Relaxed crystal structures

Ta3Co2Si3 (Cmcm), relaxed in PBE:
{"group": "Cmcm", "cell": {"a": 3.678, "b": 9.75, "c": 12.369}, "sites": [["Ta", "4c", 0, 0.1339, 0.25], ["Ta", "8f", 0, 0.4364, 0.119], ["Co", "8f", 0, 0.2767, 0.5876], ["Si", "4c", 0, 0.84, 0.25], ["Si", "8f", 0, 0.111, 0.04]]}

Ta3Co2Si2B (Cmcm), relaxed in PBE:
{"group": "Cmcm", "cell": {"a": 3.506, "b": 9.764, "c": 12.185}, "sites": [["Ta", "4c", 0, 0.1492, 0.25], ["Ta", "8f", 0, 0.4342, 0.1305], ["Co", "8f", 0, 0.2705, 0.5937], ["B", "4c", 0, 0.8316, 0.25], ["Si", "8f", 0, 0.1091, 0.0385]]}

Ta2VCo2Si3 (Cmcm), relaxed in PBE:
{"group": "Cmcm", "cell": {"a": 3.727, "b": 9.588, "c": 12.075}, "sites": [["V", "4c", 0, 0.1303, 0.25], ["Ta", "8f", 0, 0.4323, 0.1199], ["Co", "8f", 0, 0.2778, 0.5838], ["Si", "4c", 0, 0.8309, 0.25], ["Si", "8f", 0, 0.1097, 0.0469]]}

Ta2VCo2Si3 (Cmc21), relaxed in PBE:
{"group": "Cmc2_1", "cell": {"a": 3.596, "b": 9.764, "c": 12.232}, "sites": [["Ta", "4a", 0, 0.1384, 0.25], ["V", "4a", 0, 0.438, 0.1176], ["Ta", "4a", 0, 0.442, 0.3799], ["Co", "4a", 0, 0.2801, 0.5883], ["Co", "4a", 0, 0.2711, 0.9117], ["Si", "4a", 0, 0.8482, 0.2441], ["Si", "4a", 0, 0.1036, 0.0409], ["Si", "4a", 0, 0.1148, 0.4642]]}

Ta3Fe2Si3 (Cmcm), relaxed in PBE:
{"group": "Cmcm", "cell": {"a": 3.724, "b": 9.723, "c": 12.32}, "sites": [["Ta", "4c", 0, 0.1348, 0.25], ["Ta", "8f", 0, 0.4297, 0.1185], ["Fe", "8f", 0, 0.2786, 0.5824], ["Si", "4c", 0, 0.8359, 0.25], ["Si", "8f", 0, 0.1097, 0.0426]]}

Ta3Co2B3 (Cmcm), relaxed in PBE:
{"group": "Cmcm", "cell": {"a": 3.324, "b": 9.301, "c": 11.478}, "sites": [["Ta", "4c", 0, 0.1417, 0.25], ["Ta", "8f", 0, 0.4305, 0.1191], ["Co", "8f", 0, 0.2797, 0.579], ["B", "4c", 0, 0.8326, 0.25], ["B", "8f", 0, 0.092, 0.0361]]}

Ta3Co2SiB2 (Cmcm), relaxed in PBE:
{"group": "Cmcm", "cell": {"a": 3.452, "b": 9.412, "c": 11.817}, "sites": [["Ta", "4c", 0, 0.129, 0.25], ["Ta", "8f", 0, 0.4341, 0.111], ["Co", "8f", 0, 0.2836, 0.5752], ["Si", "4c", 0, 0.8343, 0.25], ["B", "8f", 0, 0.0953, 0.0373]]}
